Relaxed structures from a DFT study of SiICH2CHCH2 adsorbed on Si-terminated NiSi2(111)

They can include metastable forms and reference structures, such as a clean host or a free molecule. Learned potentials proposed many of the starting structures, and made any amorphous part.

A slab (C3H5INi36Si73), relaxed in rev-vdW-DF2 with the first 54 atoms held:
118
Lattice="11.5344 0 0 -5.7672 9.9891 0 0 0 27.5" pbc="T T F"
Si 0 2.22 6
Si 3.845 2.22 6
Si 7.69 2.22 6
Si -1.922 5.55 6
Si 1.922 5.55 6
Si 5.767 5.55 6
Si -3.845 8.879 6
Si 0 8.879 6
Si 3.845 8.879 6
Ni 1.922 1.11 6.785
Ni 5.767 1.11 6.785
Ni 9.612 1.11 6.785
Ni 0 4.44 6.785
Ni 3.845 4.44 6.785
Ni 7.69 4.44 6.785
Ni -1.922 7.769 6.785
Ni 1.922 7.769 6.785
Ni 5.767 7.769 6.785
Si 0 0 7.57
Si 3.845 0 7.57
Si 7.69 0 7.57
Si -1.922 3.33 7.57
Si 1.922 3.33 7.57
Si 5.767 3.33 7.57
Si -3.845 6.659 7.57
Si 0 6.659 7.57
Si 3.845 6.659 7.57
Si 1.922 1.11 9.139
Si 5.767 1.11 9.139
Si 9.612 1.11 9.139
Si 0 4.44 9.139
Si 3.845 4.44 9.139
Si 7.69 4.44 9.139
Si -1.922 7.769 9.139
Si 1.922 7.769 9.139
Si 5.767 7.769 9.139
Ni 0 0 9.924
Ni 3.845 0 9.924
Ni 7.69 0 9.924
Ni -1.922 3.33 9.924
Ni 1.922 3.33 9.924
Ni 5.767 3.33 9.924
Ni -3.845 6.659 9.924
Ni 0 6.659 9.924
Ni 3.845 6.659 9.924
Si 0 2.22 10.709
Si 3.845 2.22 10.709
Si 7.69 2.22 10.709
Si -1.922 5.55 10.709
Si 1.922 5.55 10.709
Si 5.767 5.55 10.709
Si -3.845 8.879 10.709
Si 0 8.879 10.709
Si 3.845 8.879 10.709
Si -1.9 3.313 12.27
Si 1.958 3.307 12.282
Si 5.8 3.313 12.278
Si -3.835 6.648 12.278
Si 0.044 6.643 12.279
Si 3.881 6.628 12.283
Si -5.756 9.969 12.269
Si -1.888 9.979 12.278
Si 1.98 9.962 12.273
Ni 0.015 2.199 13.046
Ni 7.73 2.193 13.043
Ni -3.846 8.881 13.028
Ni 0.069 8.87 13.035
Ni 3.885 2.205 13.056
Ni -1.902 5.532 13.05
Ni 1.961 5.525 13.076
Ni 5.801 5.529 13.088
Ni 3.894 8.826 13.095
Si -1.896 7.783 13.713
Si 1.949 1.105 13.842
Si 0.03 4.418 13.783
Si 5.813 1.095 13.856
Si 9.646 1.066 13.852
Si 3.884 4.418 13.897
Si 7.723 4.407 13.855
Si 1.964 7.741 13.896
Si 5.825 7.736 13.946
Si 0.028 2.208 15.424
Si 3.924 2.181 15.446
Si 7.742 2.166 15.422
Si -1.898 5.559 15.424
Si -3.82 8.899 15.437
Si 0.094 8.877 15.431
Si 1.997 5.497 15.489
Si 5.834 5.503 15.516
Si 3.926 8.796 15.497
Ni -1.878 7.866 15.921
Ni 9.67 1.039 16.143
Ni 1.953 1.141 16.134
Ni 7.762 4.383 16.143
Ni 0.02 4.456 16.056
Ni 5.845 1.086 16.169
Ni 3.899 4.387 16.211
Ni 1.97 7.702 16.217
Ni 5.897 7.698 16.29
Si 5.848 3.298 16.931
Si -0.117 6.683 16.889
Si 1.981 9.946 16.905
Si -5.685 9.964 16.931
Si -1.892 9.983 16.876
Si 1.941 3.33 16.986
Si 9.647 3.263 16.951
Si -3.53 6.609 17.035
Si 3.916 6.617 16.964
Si -0.046 3.83 18.4
C -2.498 6.413 18.709
C -0.932 6.538 18.682
H -2.779 5.423 19.107
H -0.662 7.507 19.138
H -2.899 7.165 19.41
C -0.224 5.413 19.457
H 0.799 5.725 19.733
I 0.062 1.846 19.978
H -0.749 5.155 20.392

A slab (C3H5INi36Si73), relaxed in rev-vdW-DF2 with the first 54 atoms held:
118
Lattice="11.5344 0 0 -5.7672 9.9891 0 0 0 27.5" pbc="T T F"
Si 0 2.22 6
Si 3.845 2.22 6
Si 7.69 2.22 6
Si -1.922 5.55 6
Si 1.922 5.55 6
Si 5.767 5.55 6
Si -3.845 8.879 6
Si 0 8.879 6
Si 3.845 8.879 6
Ni 1.922 1.11 6.785
Ni 5.767 1.11 6.785
Ni 9.612 1.11 6.785
Ni 0 4.44 6.785
Ni 3.845 4.44 6.785
Ni 7.69 4.44 6.785
Ni -1.922 7.769 6.785
Ni 1.922 7.769 6.785
Ni 5.767 7.769 6.785
Si 0 0 7.57
Si 3.845 0 7.57
Si 7.69 0 7.57
Si -1.922 3.33 7.57
Si 1.922 3.33 7.57
Si 5.767 3.33 7.57
Si -3.845 6.659 7.57
Si 0 6.659 7.57
Si 3.845 6.659 7.57
Si 1.922 1.11 9.139
Si 5.767 1.11 9.139
Si 9.612 1.11 9.139
Si 0 4.44 9.139
Si 3.845 4.44 9.139
Si 7.69 4.44 9.139
Si -1.922 7.769 9.139
Si 1.922 7.769 9.139
Si 5.767 7.769 9.139
Ni 0 0 9.924
Ni 3.845 0 9.924
Ni 7.69 0 9.924
Ni -1.922 3.33 9.924
Ni 1.922 3.33 9.924
Ni 5.767 3.33 9.924
Ni -3.845 6.659 9.924
Ni 0 6.659 9.924
Ni 3.845 6.659 9.924
Si 0 2.22 10.709
Si 3.845 2.22 10.709
Si 7.69 2.22 10.709
Si -1.922 5.55 10.709
Si 1.922 5.55 10.709
Si 5.767 5.55 10.709
Si -3.845 8.879 10.709
Si 0 8.879 10.709
Si 3.845 8.879 10.709
Si 7.742 0.009 12.273
Si 1.929 3.296 12.284
Si 5.786 3.314 12.283
Si 9.621 3.302 12.28
Si -3.827 6.632 12.281
Si 0.037 6.628 12.276
Si 3.874 6.636 12.287
Si -5.742 9.983 12.27
Si -1.889 9.986 12.268
Ni -3.82 8.879 13.041
Ni 0.061 8.885 13.019
Ni 3.896 8.878 13.047
Ni -0.009 2.193 13.093
Ni 3.861 2.193 13.058
Ni 7.704 2.214 13.093
Ni -1.894 5.507 13.054
Ni 1.944 5.503 13.054
Ni 5.795 5.528 13.059
Si -1.885 7.754 13.657
Si 1.982 7.742 13.759
Si 1.932 1.1 13.859
Si 5.782 1.101 13.877
Si 9.606 1.084 13.934
Si 0.024 4.406 13.89
Si 3.881 4.405 13.869
Si 7.711 4.43 13.916
Si 5.806 7.748 13.857
Si -3.741 8.829 15.426
Si 0.145 8.873 15.383
Si -0.008 2.156 15.49
Si 3.858 2.181 15.47
Si 7.682 2.231 15.51
Si -1.898 5.484 15.472
Si 1.964 5.475 15.454
Si 5.788 5.519 15.47
Si 3.94 8.857 15.455
Ni -1.737 7.708 15.847
Ni 2.076 7.692 15.998
Ni 1.934 1.056 16.151
Ni 5.753 1.08 16.184
Ni 0.023 4.37 16.21
Ni 3.876 4.384 16.174
Ni 7.708 4.478 16.247
Ni 5.878 7.744 16.154
Ni 9.568 1.064 16.266
Si 0.102 6.658 16.839
Si 1.96 3.27 16.919
Si 3.939 6.628 16.908
Si -1.927 9.807 16.916
Si 5.786 9.942 16.93
Si 5.79 3.295 16.958
Si 9.613 3.305 16.952
Si -3.644 6.8 16.974
Si 1.828 9.842 17.034
Si 0.692 8.265 18.531
C -2.882 7.51 18.634
C -2.196 8.932 18.664
H -2.134 6.745 18.913
H -2.894 9.62 19.173
H -3.66 7.477 19.416
C -0.877 8.917 19.464
H -0.615 9.939 19.794
I 2.224 7.307 20.254
H -0.984 8.297 20.372

A slab (C3H5INi36Si73), relaxed in rev-vdW-DF2 with the first 54 atoms held:
118
Lattice="11.5344 0 0 -5.7672 9.9891 0 0 0 27.5" pbc="T T F"
Si 0 2.22 6
Si 3.845 2.22 6
Si 7.69 2.22 6
Si -1.922 5.55 6
Si 1.922 5.55 6
Si 5.767 5.55 6
Si -3.845 8.879 6
Si 0 8.879 6
Si 3.845 8.879 6
Ni 1.922 1.11 6.785
Ni 5.767 1.11 6.785
Ni 9.612 1.11 6.785
Ni 0 4.44 6.785
Ni 3.845 4.44 6.785
Ni 7.69 4.44 6.785
Ni -1.922 7.769 6.785
Ni 1.922 7.769 6.785
Ni 5.767 7.769 6.785
Si 0 0 7.57
Si 3.845 0 7.57
Si 7.69 0 7.57
Si -1.922 3.33 7.57
Si 1.922 3.33 7.57
Si 5.767 3.33 7.57
Si -3.845 6.659 7.57
Si 0 6.659 7.57
Si 3.845 6.659 7.57
Si 1.922 1.11 9.139
Si 5.767 1.11 9.139
Si 9.612 1.11 9.139
Si 0 4.44 9.139
Si 3.845 4.44 9.139
Si 7.69 4.44 9.139
Si -1.922 7.769 9.139
Si 1.922 7.769 9.139
Si 5.767 7.769 9.139
Ni 0 0 9.924
Ni 3.845 0 9.924
Ni 7.69 0 9.924
Ni -1.922 3.33 9.924
Ni 1.922 3.33 9.924
Ni 5.767 3.33 9.924
Ni -3.845 6.659 9.924
Ni 0 6.659 9.924
Ni 3.845 6.659 9.924
Si 0 2.22 10.709
Si 3.845 2.22 10.709
Si 7.69 2.22 10.709
Si -1.922 5.55 10.709
Si 1.922 5.55 10.709
Si 5.767 5.55 10.709
Si -3.845 8.879 10.709
Si 0 8.879 10.709
Si 3.845 8.879 10.709
Si 7.72 0.016 12.278
Si -1.882 3.317 12.282
Si 1.959 3.311 12.276
Si 5.816 3.284 12.278
Si -3.808 6.623 12.276
Si 3.876 6.635 12.281
Si 0.038 6.654 12.278
Si -5.746 9.982 12.273
Si -1.89 9.971 12.266
Ni -3.806 8.86 13.041
Ni 0.038 8.886 13.049
Ni 3.85 8.881 13.036
Ni 0.04 2.202 13.051
Ni 3.883 2.181 13.053
Ni 7.755 2.223 13.141
Ni -1.879 5.538 13.061
Ni 1.954 5.534 13.058
Ni 5.814 5.481 13.05
Si 5.785 7.741 13.688
Si 3.872 4.399 13.841
Si -1.874 7.763 13.819
Si 1.952 1.087 13.853
Si 5.82 1.103 13.883
Si 9.677 1.087 13.932
Si 0.038 4.411 13.864
Si 7.754 4.439 13.948
Si 1.947 7.762 13.856
Si 3.851 2.135 15.433
Si 5.814 5.418 15.444
Si 1.976 5.526 15.445
Si -3.84 8.839 15.405
Si 0.058 8.902 15.435
Si 0.068 2.191 15.451
Si -1.831 5.556 15.45
Si 3.879 8.863 15.454
Si 7.79 2.236 15.556
Ni 5.728 7.635 15.881
Ni 3.861 4.346 16.133
Ni -1.864 7.792 16.1
Ni 1.937 1.033 16.162
Ni 5.85 1.125 16.196
Ni 0.062 4.422 16.167
Ni 1.942 7.763 16.157
Ni 9.738 1.055 16.261
Ni 7.829 4.516 16.324
Si 3.873 6.604 16.846
Si 1.963 3.259 16.914
Si 0.029 6.659 16.885
Si -3.845 6.802 16.875
Si -1.866 9.985 16.904
Si 1.998 9.961 16.94
Si -1.792 3.279 16.969
Si 5.734 3.293 17.021
Si 5.926 9.695 17.048
Si 7.081 4.483 18.508
C 7.153 7.375 18.653
C 6.336 8.727 18.727
H 5.364 6.171 19.025
H -3.427 7.526 19.187
H 5.344 8.523 19.168
C 6.444 6.143 19.265
H -4.688 9.431 19.405
I 8.274 3.137 20.24
H 6.535 6.103 20.363
